Relaxed crystal structures

K5Co3O8 (I-4), relaxed in r2SCAN+U:
{"group": "I-4", "cell": {"a": 5.611, "c": 17.712}, "sites": [["Co", "2a", 0, 0, 0], ["Co", "4f", 0, 0.5, 0.8916], ["K", "2b", 0, 0, 0.5], ["K", "4f", 0, 0.5, 0.0959], ["K", "4e", 0, 0, 0.232], ["O", "8g", 0.2656, 0.1263, 0.0466], ["O", "8g", 0.6448, 0.228, 0.1579]]}

Co9O10 (P-1), relaxed in r2SCAN+U:
{"group": "P-1", "cell": {"a": 5.194, "b": 5.897, "c": 6.574, "alpha": 102.35, "beta": 81.97, "gamma": 73.05}, "sites": [["Co", "2i", 0.1987, 0.0957, 0.6176], ["Co", "2i", 0.3993, 0.1961, 0.1967], ["Co", "2i", 0.6212, 0.2911, 0.8063], ["Co", "2i", 0.8024, 0.3906, 0.3906], ["Co", "1c", 0, 0.5, 0], ["O", "2i", 0.1194, 0.0603, 0.3184], ["O", "2i", 0.3308, 0.1392, 0.9058], ["O", "2i", 0.4867, 0.2459, 0.4782], ["O", "2i", 0.6621, 0.3634, 0.1163], ["O", "2i", 0.89, 0.4729, 0.7125]]}

K5Co3O8 (P1), relaxed in r2SCAN+U:
{"group": "P1", "cell": {"a": 7.069, "b": 8.357, "c": 4.652, "alpha": 83.59, "beta": 74.47, "gamma": 78.81}, "sites": [["Co", "1a", 0, 0, 0], ["Co", "1a", 0.2251, 0.7689, 0.4826], ["Co", "1a", 0.7662, 0.2198, 0.5433], ["O", "1a", 0.1977, 0.9329, 0.1886], ["O", "1a", 0.7737, 0.0496, 0.3187], ["O", "1a", 0.0039, 0.8101, 0.8048], ["O", "1a", 0.9738, 0.1712, 0.7296], ["O", "1a", 0.4578, 0.7763, 0.5417], ["O", "1a", 0.5261, 0.2366, 0.8], ["O", "1a", 0.217, 0.5764, 0.3682], ["O", "1a", 0.7932, 0.4062, 0.3401], ["K", "1a", 0.3565, 0.1574, 0.395], ["K", "1a", 0.5834, 0.9188, 0.9148], ["K", "1a", 0.8449, 0.7015, 0.3727], ["K", "1a", 0.1215, 0.4222, -0.0928], ["K", "1a", 0.5556, 0.5145, 0.9728]]}

Co7O8 (I-4m2), relaxed in r2SCAN+U:
{"group": "I-4m2", "cell": {"a": 6.422, "c": 8.867}, "sites": [["Co", "2a", 0, 0, 0], ["Co", "4f", 0, 0.5, 0.0223], ["Co", "8h", 0.2523, 0.7523, 0.25], ["O", "8i", 0.2612, 0, 0.1188], ["O", "8i", 0.2615, 0, 0.6281]]}
